Relaxed point defects in ScGa3 (P63/mmc)

Each is one defect in a periodic cell, named by the atoms that it adds and removes. Nearby atoms may have rearranged, and its site needn't be the most stable one. Unless it was free, the lattice is the bulk crystal's, which may come from another functional.

One interstitial H atom (Ga12HSc4), relaxed in r2SCAN with the lattice free:
17
Lattice="2.7972 4.8226 0.0071 2.7972 -4.8226 -0.0072 -0.0002 -0.015 -10.6091" pbc="T T T"
Ga 4.164 0.866 -9.659
Ga 1.279 0.771 -9.496
Ga 2.79 3.132 -9.544
Sc 2.791 -1.566 -8.748
H 3.825 -0.026 -7.954
Sc 2.791 1.514 -7.159
Ga 2.79 -3.184 -6.364
Ga 1.279 -0.823 -6.412
Ga 4.164 -0.918 -6.248
Ga 1.396 0.812 -4.191
Ga 4.17 0.833 -4.224
Ga 2.826 3.261 -4.066
Sc 2.812 -1.601 -3.493
Sc 2.812 1.564 -1.805
Ga 2.826 -3.298 -1.233
Ga 4.17 -0.87 -1.075
Ga 1.396 -0.849 -1.107
